Relaxed structures: AlOCl on GaGeTe

In the stack, the two sheets are strained by up to about 3% to share a cell.

The stack (Al30Cl30Ga24Ge24O30Te24), relaxed in r2SCAN+rVV10:
162
Lattice="10.7705 0 0 3.3364 15.7939 0 0 0 30.7834" pbc="T T F"
Te 8.47 0.45 6.997
Te 1.566 1.766 6.997
Te 5.434 3.082 6.998
Te 9.304 4.398 6.997
Te 2.4 5.715 6.997
Te 6.268 7.03 6.998
Te 10.138 8.347 6.997
Te 3.234 9.664 6.997
Te 7.102 10.979 6.998
Te 10.972 12.295 6.997
Te 4.069 13.612 6.997
Te 7.936 14.927 6.998
Ga 6.172 0.876 8.259
Ga 10.038 2.194 8.261
Ga 3.133 3.512 8.26
Ga 7.006 4.824 8.259
Ga 10.872 6.143 8.261
Ga 3.967 7.46 8.26
Ga 7.84 8.773 8.259
Ga 11.706 10.091 8.261
Ga 4.801 11.408 8.26
Ga 8.674 12.721 8.259
Ga 12.54 14.04 8.261
Ga 5.635 15.357 8.26
Ge 6.166 0.883 10.683
Ge 10.038 2.199 10.685
Ge 3.134 3.514 10.683
Ge 7 4.832 10.683
Ge 10.872 6.147 10.684
Ge 3.968 7.462 10.683
Ge 7.834 8.78 10.683
Ge 11.706 10.095 10.684
Ge 4.802 11.411 10.684
Ge 8.668 12.729 10.683
Ge 12.54 14.044 10.684
Ge 5.636 15.36 10.684
Ge 3.869 1.31 11.482
Ge 7.736 2.625 11.482
Ge 0.838 3.943 11.482
Ge 4.703 5.258 11.482
Ge 8.571 6.575 11.482
Ge 1.672 7.891 11.483
Ge 5.537 9.206 11.483
Ge 9.405 10.523 11.482
Ge 2.505 11.839 11.483
Ge 6.371 13.155 11.483
Ge 10.239 14.471 11.482
Ge 3.339 15.787 11.483
Ga 10.77 0.004 13.909
Ga 3.868 1.319 13.908
Ga 7.734 2.637 13.908
Ga 0.836 3.956 13.907
Ga 4.702 5.268 13.908
Ga 8.569 6.588 13.908
Ga 1.671 7.905 13.908
Ga 5.535 9.216 13.911
Ga 9.403 10.537 13.909
Ga 2.503 11.851 13.911
Ga 6.368 13.164 13.911
Ga 10.237 14.484 13.91
Te 8.467 0.427 15.175
Te 1.565 1.745 15.162
Te 5.434 3.063 15.172
Te 9.306 4.373 15.16
Te 2.406 5.699 15.166
Te 6.274 7.005 15.173
Te 10.145 8.327 15.168
Te 3.239 9.642 15.181
Te 7.107 10.955 15.177
Te 10.972 12.277 15.18
Te 4.068 13.588 15.178
Te 7.934 14.909 15.173
Cl 2.084 1.748 18.81
Cl 5.671 1.744 18.796
Cl 9.264 1.755 18.794
Cl 2.026 4.9 18.803
Cl 5.618 4.909 18.791
Cl 9.208 4.913 18.807
Cl 1.977 8.063 18.791
Cl 5.565 8.072 18.798
Cl 9.151 8.064 18.802
Cl 5.513 11.226 18.795
Cl 9.111 11.222 18.793
Cl 12.697 11.224 18.791
Cl 5.47 14.386 18.794
Cl 9.063 14.38 18.798
Cl 12.645 14.384 18.791
Al 2.106 0.168 20.466
Al 5.696 0.169 20.463
Al 9.286 0.169 20.46
Al 2.054 3.328 20.469
Al 5.644 3.328 20.463
Al 9.235 3.328 20.466
Al 2.004 6.487 20.462
Al 5.594 6.487 20.461
Al 9.183 6.487 20.466
Al 5.542 9.646 20.463
Al 9.133 9.646 20.464
Al 12.723 9.646 20.461
Al 5.492 12.804 20.461
Al 9.083 12.804 20.462
Al 12.673 12.804 20.46
O 0.31 0.169 20.903
O 3.901 0.169 20.905
O 7.491 0.17 20.904
O 3.85 3.328 20.905
O 7.439 3.328 20.903
O 11.03 3.328 20.905
O 3.799 6.486 20.903
O 7.388 6.487 20.905
O 10.979 6.487 20.905
O 3.748 9.646 20.904
O 7.337 9.646 20.904
O 10.929 9.646 20.903
O 3.697 12.805 20.904
O 7.287 12.804 20.903
O 10.878 12.804 20.905
O 2.08 1.749 21.679
O 5.67 1.749 21.674
O 9.26 1.749 21.674
O 2.029 4.908 21.677
O 5.619 4.907 21.673
O 9.209 4.907 21.678
O 1.978 8.066 21.673
O 5.568 8.066 21.675
O 9.158 8.067 21.677
O 5.517 11.225 21.674
O 9.108 11.225 21.673
O 12.698 11.225 21.673
O 5.467 14.383 21.674
O 9.057 14.384 21.675
O 12.647 14.384 21.672
Al 3.875 1.749 22.118
Al 7.464 1.748 22.117
Al 11.055 1.749 22.118
Al 3.825 4.908 22.117
Al 7.414 4.907 22.117
Al 11.004 4.908 22.118
Al 3.773 8.066 22.116
Al 7.363 8.066 22.117
Al 10.954 8.066 22.117
Al 3.723 11.225 22.118
Al 7.312 11.225 22.116
Al 10.903 11.225 22.117
Al 3.671 14.384 22.116
Al 7.262 14.383 22.116
Al 10.852 14.383 22.116
Cl 0.311 0.169 23.782
Cl 3.9 0.169 23.781
Cl 7.489 0.167 23.782
Cl 3.851 3.328 23.782
Cl 7.44 3.327 23.782
Cl 11.029 3.327 23.782
Cl 3.798 6.487 23.782
Cl 7.389 6.486 23.782
Cl 10.978 6.487 23.783
Cl 3.747 9.646 23.783
Cl 7.338 9.646 23.782
Cl 10.931 9.646 23.782
Cl 3.697 12.806 23.783
Cl 7.289 12.805 23.781
Cl 10.877 12.805 23.782
